Relaxed surfaces of Bi6MoO12 (R-3)

Miller indices refer to the conventional cell with roughly a = 10.4 Å, c = 9.3 Å. A slab's termination, or an adsorbate's site, needn't be the most stable one. Unless it was free, the lattice is the bulk crystal's, which may come from another functional.

A (11-20) slab (12 Bi, 2 Mo and 24 O atoms), relaxed in r2SCAN with the first 16 atoms held:
38
Lattice="6.7695 0 0 -2.4611 8.3027 0 0 0 24.2611" pbc="T T F"
O 4.245 4.266 8.907
Bi 3.375 1.833 9.03
O 6.245 1.498 9.375
O 1.362 5.762 9.527
Bi -0.067 3.619 9.768
O 4.137 7.166 9.828
O 1.981 3.041 10.155
Bi 3.221 5.283 10.518
Bi -0.143 7.171 11.244
O 3.558 1.11 11.607
O -1.059 5.288 11.935
Bi 5.606 0.533 11.995
O 1.716 6.692 12.235
O -0.706 2.654 12.388
Bi 2.164 2.319 12.732
O -1.168 8.188 12.855
Bi 1.135 3.046 6.153
O 2.276 5.254 6.49
O 0.365 1.157 6.848
Bi 4.296 4.711 6.84
O 2.943 2.62 7.051
O -1.933 6.764 7.261
O 0.033 4.022 7.631
Bi 0.967 6.57 7.588
O 2.482 8.067 7.865
Mo -2.442 8.3 8.259
O 1.933 0.189 8.832
O 3.608 3.962 12.931
Mo 5.52 4.154 13.504
O 0.601 4.383 13.895
O 5.509 0.131 14.132
Bi 2.108 5.882 14.175
O 5.019 5.689 14.502
O 2.597 1.53 14.712
O 5.176 2.994 14.915
Bi -1.218 7.745 14.923
O 0.803 7.2 15.272
Bi 4.405 1.106 15.609

A (11-20) slab with H added as an adsorbate (12 Bi, 1 H, 2 Mo and 24 O atoms, net moment 1 μB), relaxed in r2SCAN with the first 12 atoms held:
39
Lattice="6.7695 0 0 -2.4611 8.3027 0 0 0 24.2611" pbc="T T F"
Bi 1.135 3.046 6.153
O 2.276 5.254 6.49
O 0.365 1.157 6.848
Bi 4.296 4.711 6.839
O 2.943 2.62 7.05
O -1.933 6.764 7.261
O 0.033 4.022 7.63
Bi 0.967 6.57 7.587
O 2.482 8.067 7.864
Mo -2.442 8.3 8.258
O 1.933 0.189 8.832
O 4.245 4.266 8.907
Bi 3.369 1.825 9.026
O 6.232 1.464 9.422
O 1.246 5.871 9.532
Bi -0.123 3.585 9.766
O 4.263 7.214 9.931
O 1.963 3.049 10.165
Bi 3.233 5.337 10.554
Bi -0.291 7.166 11.141
O 3.434 1.146 11.581
O -1.26 5.294 11.69
Bi 5.484 0.551 11.969
O 5.823 2.702 12.283
O 1.841 6.658 12.255
Bi 2.038 2.362 12.625
O -1.335 8.289 12.792
O 3.337 4.124 12.948
Mo 5.489 4.234 13.396
O 0.401 4.52 13.852
Bi 2.384 5.828 14.109
O 5.343 0.156 14.179
O 4.694 5.936 14.32
O 2.538 1.484 14.605
Bi -1.47 7.928 14.851
O 4.982 3.18 14.952
O 0.479 7.044 15.456
Bi 4.339 1.354 15.598
H 0.21 6.209 15.861

A (11-20) slab with H added as an adsorbate (12 Bi, 1 H, 2 Mo and 24 O atoms, net moment 1 μB), relaxed in r2SCAN with the first 12 atoms held:
39
Lattice="6.7695 0 0 -2.4611 8.3027 0 0 0 24.2611" pbc="T T F"
Bi 1.135 3.046 6.153
O 2.276 5.254 6.49
O 0.365 1.157 6.848
Bi 4.296 4.711 6.839
O 2.943 2.62 7.05
O -1.933 6.764 7.261
O 0.033 4.022 7.63
Bi 0.967 6.57 7.587
O 2.482 8.067 7.864
Mo -2.442 8.3 8.258
O 1.933 0.189 8.832
O 4.245 4.266 8.907
Bi 3.387 1.803 9.012
O 6.245 1.448 9.462
O 1.35 5.846 9.524
Bi -0.081 3.571 9.789
O 4.203 7.171 9.916
O 1.988 3.029 10.152
Bi 3.26 5.327 10.53
Bi -0.162 7.124 11.189
O 3.574 1.125 11.52
O -1.097 5.244 11.776
Bi 5.624 0.579 11.908
O -0.66 2.676 12.259
O 1.763 6.662 12.265
Bi 2.087 2.224 12.627
O -1.123 8.26 12.85
O 3.556 3.936 13.119
Mo -0.966 4.225 13.471
O 0.732 4.439 13.909
O 5.483 0.115 14.115
H 3.541 3.681 14.059
Bi 2.271 6.16 14.241
O -1.711 5.797 14.404
O 2.638 1.625 14.657
O 5.22 3.062 14.904
Bi -1.183 7.775 14.931
O 0.814 7.258 15.326
Bi 4.447 1.246 15.589

A (11-20) slab with H added as an adsorbate (12 Bi, 1 H, 2 Mo and 24 O atoms, net moment 1 μB), relaxed in r2SCAN with the first 12 atoms held:
39
Lattice="6.7695 0 0 -2.4611 8.3027 0 0 0 24.2611" pbc="T T F"
Bi 1.135 3.046 6.153
O 2.276 5.254 6.49
O 0.365 1.157 6.848
Bi 4.296 4.711 6.839
O 2.943 2.62 7.05
O -1.933 6.764 7.261
O 0.033 4.022 7.63
Bi 0.967 6.57 7.587
O 2.482 8.067 7.864
Mo -2.442 8.3 8.258
O 1.933 0.189 8.832
O 4.245 4.266 8.907
Bi 3.381 1.814 9.031
O 6.245 1.483 9.416
O 1.267 5.839 9.517
Bi -0.079 3.584 9.742
O 4.199 7.215 9.9
O 1.979 3.065 10.131
Bi 3.228 5.314 10.541
Bi -0.219 7.214 11.153
O 3.448 1.079 11.576
O -1.245 5.297 11.715
Bi 5.493 0.463 11.98
O 1.775 6.701 12.251
O 5.876 2.617 12.443
Bi 2.032 2.377 12.724
O -1.315 8.068 12.848
O 3.448 3.986 12.871
Mo 5.431 4.211 13.281
O 0.621 4.369 13.653
O 5.443 0.184 14.146
Bi 2.045 5.803 14.151
O 4.994 5.578 14.508
O 2.481 1.521 14.692
Bi -1.333 7.7 14.887
O 5.149 2.962 15.094
O 0.708 7.186 15.221
Bi 4.24 0.963 15.624
H 4.903 3.637 15.737

A (11-20) slab with H added as an adsorbate (12 Bi, 1 H, 2 Mo and 24 O atoms, net moment 1 μB), relaxed in r2SCAN with the first 12 atoms held:
39
Lattice="6.7695 0 0 -2.4611 8.3027 0 0 0 24.2611" pbc="T T F"
Bi 1.135 3.046 6.153
O 2.276 5.254 6.49
O 0.365 1.157 6.848
Bi 4.296 4.711 6.839
O 2.943 2.62 7.05
O -1.933 6.764 7.261
O 0.033 4.022 7.63
Bi 0.967 6.57 7.587
O 2.482 8.067 7.864
Mo -2.442 8.3 8.258
O 1.933 0.189 8.832
O 4.245 4.266 8.907
Bi 3.39 1.802 9.017
O 6.234 1.457 9.454
O 1.295 5.845 9.525
Bi -0.065 3.592 9.789
O 4.208 7.208 9.907
O 2.001 3.025 10.187
Bi 3.29 5.318 10.552
Bi -0.174 7.109 11.16
O 3.606 1.129 11.559
O -1.164 5.245 11.646
Bi 5.644 0.597 11.91
O -0.643 2.708 12.245
O 1.707 6.562 12.284
Bi 2.14 2.301 12.65
O 3.565 3.941 12.872
O -1.156 8.196 12.85
Mo 5.401 4.156 13.372
O 0.724 4.32 14.027
O 5.443 0.102 14.101
Bi 2.213 6.051 14.223
O -1.658 5.715 14.3
O 2.573 1.536 14.716
O 5.332 2.937 14.867
H 0.642 3.861 14.876
Bi -1.158 7.821 14.901
O 0.798 7.177 15.329
Bi 4.441 1.193 15.591

A (11-20) slab (12 Bi, 2 Mo and 24 O atoms), relaxed in r2SCAN with the first 12 atoms held:
38
Lattice="6.7695 0 0 -2.4611 8.3027 0 0 0 24.2611" pbc="T T F"
Bi 1.135 3.046 6.153
O 2.276 5.254 6.49
O 0.365 1.157 6.848
Bi 4.296 4.711 6.839
O 2.943 2.62 7.05
O -1.933 6.764 7.261
O 0.033 4.022 7.63
Bi 0.967 6.57 7.587
O 2.482 8.067 7.864
Mo -2.442 8.3 8.258
O 1.933 0.189 8.832
O 4.245 4.266 8.907
Bi 3.38 1.812 9.022
O 6.236 1.47 9.427
O 1.287 5.852 9.52
Bi -0.094 3.592 9.785
O 4.218 7.212 9.907
O 1.986 3.048 10.169
Bi 3.259 5.322 10.553
Bi -0.217 7.144 11.155
O 3.498 1.106 11.564
O -1.214 5.246 11.71
Bi 5.57 0.572 11.912
O -0.761 2.694 12.205
O 1.725 6.643 12.243
Bi 2.096 2.372 12.635
O 3.521 4.003 12.848
O -1.253 8.192 12.804
Mo 5.458 4.175 13.401
O 0.515 4.438 13.747
O 5.463 0.144 14.086
Bi 2.071 5.903 14.157
O 4.972 5.723 14.339
O 2.505 1.557 14.652
O 5.118 2.98 14.746
Bi -1.287 7.806 14.85
O 0.746 7.251 15.223
Bi 4.312 1.091 15.536
